Relaxed structures from a DFT study of Co on Cu's site at the coherent twin boundary on (111) in Cu (Fm-3m)

They can include metastable forms and reference structures, such as a clean host or a free molecule. Learned potentials proposed many of the starting structures, and made any amorphous part.

A guest at one site (CoCu191, net moment 1.9 μB), relaxed in r2SCAN:
192
Lattice="7.5852 -4.3793 0 0 8.7586 0 0 0 33.0426" pbc="T T T"
Cu 5.058 -2.92 2.058
Cu 1.266 -0.731 2.061
Cu 3.794 -0.731 2.06
Cu 6.321 -0.728 2.06
Cu 0 1.461 2.061
Cu 2.527 1.459 2.058
Cu 5.055 1.459 2.06
Cu 3.791 3.648 2.06
Cu 6.32 3.649 2.061
Cu 1.264 3.651 2.06
Cu 0 5.841 2.058
Cu 2.53 5.838 2.06
Cu 6.32 -3.649 4.125
Cu 2.529 -1.46 4.125
Cu 5.057 -1.46 4.124
Cu 1.265 0.73 4.125
Cu 3.792 0.73 4.124
Cu 6.321 0.73 4.124
Cu 0 2.921 4.125
Cu 2.528 2.919 4.124
Cu 5.056 2.919 4.125
Cu 1.264 5.109 4.124
Cu 3.793 5.109 4.124
Cu 0 7.298 4.125
Cu 3.793 -2.19 6.188
Cu 6.321 -2.189 6.187
Cu 0 0 6.188
Cu 2.529 0 6.187
Cu 5.057 0 6.187
Cu 1.264 2.19 6.187
Cu 3.792 2.189 6.188
Cu 6.321 2.19 6.187
Cu 0 4.38 6.188
Cu 2.528 4.379 6.187
Cu 5.057 4.379 6.187
Cu 1.264 6.569 6.187
Cu 5.057 -2.92 8.256
Cu 1.264 -0.73 8.256
Cu 3.792 -0.73 8.256
Cu 6.321 -0.73 8.256
Cu 0 1.46 8.256
Cu 2.528 1.46 8.256
Cu 5.057 1.46 8.256
Cu 1.264 3.649 8.256
Cu 3.793 3.649 8.256
Cu 6.321 3.649 8.256
Cu 0 5.839 8.256
Cu 2.528 5.839 8.256
Cu 3.793 -2.19 10.325
Cu 6.321 -2.19 10.325
Cu 0 0 10.324
Cu 2.528 0 10.325
Cu 5.057 0 10.325
Cu 1.264 2.19 10.325
Cu 3.793 2.19 10.325
Cu 6.321 2.19 10.325
Cu 0 4.379 10.325
Cu 2.528 4.379 10.325
Cu 5.057 4.379 10.325
Cu 1.264 6.569 10.325
Cu 6.321 -3.649 12.388
Cu 2.528 -1.46 12.388
Cu 5.057 -1.46 12.388
Cu 1.264 0.73 12.388
Cu 3.793 0.73 12.388
Cu 6.321 0.73 12.388
Cu 0 2.92 12.388
Cu 2.528 2.92 12.388
Cu 5.057 2.919 12.388
Cu 1.264 5.109 12.388
Cu 3.793 5.109 12.388
Cu 0 7.299 12.388
Cu 5.057 -2.92 14.452
Cu 1.264 -0.73 14.452
Cu 3.793 -0.73 14.452
Cu 6.321 -0.73 14.452
Cu 0 1.46 14.452
Cu 2.528 1.46 14.452
Cu 5.057 1.46 14.452
Cu 1.264 3.65 14.452
Cu 3.792 3.649 14.452
Cu 6.321 3.649 14.452
Cu 0 5.839 14.452
Cu 2.528 5.839 14.452
Cu 3.793 -2.19 16.516
Cu 6.321 -2.19 16.516
Cu 0 0 16.516
Cu 2.528 0 16.516
Cu 5.057 0 16.516
Cu 1.264 2.19 16.516
Cu 3.793 2.19 16.516
Cu 6.321 2.19 16.516
Cu 0 4.379 16.516
Cu 2.528 4.379 16.516
Cu 5.057 4.379 16.516
Cu 1.264 6.569 16.516
Cu 6.321 -3.649 18.58
Cu 2.528 -1.46 18.58
Cu 5.057 -1.46 18.58
Cu 1.264 0.73 18.58
Cu 3.793 0.73 18.58
Cu 6.321 0.73 18.58
Cu 0 2.919 18.58
Cu 2.528 2.92 18.58
Cu 5.057 2.92 18.58
Cu 1.264 5.109 18.58
Cu 3.792 5.109 18.58
Cu 0 7.299 18.58
Cu 5.057 -2.919 20.643
Cu 1.264 -0.73 20.644
Cu 3.793 -0.73 20.644
Cu 6.321 -0.73 20.644
Cu 0 1.46 20.644
Cu 2.528 1.46 20.643
Cu 5.057 1.46 20.644
Cu 1.264 3.649 20.644
Cu 3.793 3.65 20.644
Cu 6.321 3.649 20.644
Cu 0 5.839 20.643
Cu 2.528 5.839 20.644
Cu 3.793 -2.19 22.707
Cu 6.321 -2.19 22.706
Cu 0 0 22.707
Cu 2.528 0 22.706
Cu 5.057 0 22.707
Cu 1.264 2.189 22.706
Cu 3.793 2.19 22.707
Cu 6.321 2.19 22.706
Cu 0 4.379 22.707
Cu 2.528 4.379 22.707
Cu 5.057 4.379 22.706
Cu 1.264 6.569 22.706
Cu 6.321 -3.649 24.775
Cu 2.528 -1.46 24.775
Cu 5.057 -1.46 24.775
Cu 1.264 0.73 24.775
Cu 3.792 0.73 24.775
Cu 6.321 0.73 24.775
Cu 0 2.919 24.775
Cu 2.528 2.919 24.775
Cu 5.057 2.92 24.775
Cu 1.264 5.109 24.775
Cu 3.793 5.109 24.775
Cu 0 7.299 24.775
Cu 3.792 -2.189 26.843
Cu 6.321 -2.19 26.844
Cu 0 0 26.844
Cu 2.529 0 26.844
Cu 5.057 0 26.844
Cu 1.264 2.19 26.844
Cu 3.793 2.19 26.843
Cu 6.321 2.189 26.844
Cu 0 4.379 26.843
Cu 2.528 4.379 26.844
Cu 5.057 4.379 26.844
Cu 1.264 6.569 26.844
Cu 5.056 -2.919 28.907
Cu 1.265 -0.73 28.906
Cu 3.792 -0.73 28.908
Cu 6.321 -0.73 28.908
Cu 0 1.46 28.906
Cu 2.529 1.46 28.907
Cu 5.057 1.46 28.908
Cu 1.264 3.649 28.908
Cu 3.793 3.649 28.908
Cu 6.32 3.649 28.906
Cu 0 5.838 28.907
Cu 2.528 5.839 28.908
Cu 6.32 -3.649 30.971
Cu 2.527 -1.459 30.973
Cu 5.055 -1.459 30.971
Cu 1.266 0.731 30.971
Cu 3.794 0.731 30.971
Cu 6.321 0.728 30.971
Cu 0 2.918 30.973
Cu 2.53 2.921 30.971
Cu 5.058 2.92 30.973
Cu 1.264 5.107 30.971
Cu 3.791 5.11 30.971
Cu 0 7.297 30.971
Cu 3.793 -2.19 33.037
Cu 6.32 -2.188 33.037
Co 0 0 33.037
Cu 2.531 0 33.037
Cu 5.057 0 33.037
Cu 1.265 2.192 33.037
Cu 3.793 2.19 33.037
Cu 6.32 2.188 33.037
Cu 0 4.379 33.037
Cu 2.528 4.379 33.037
Cu 5.055 4.379 33.037
Cu 1.265 6.567 33.037
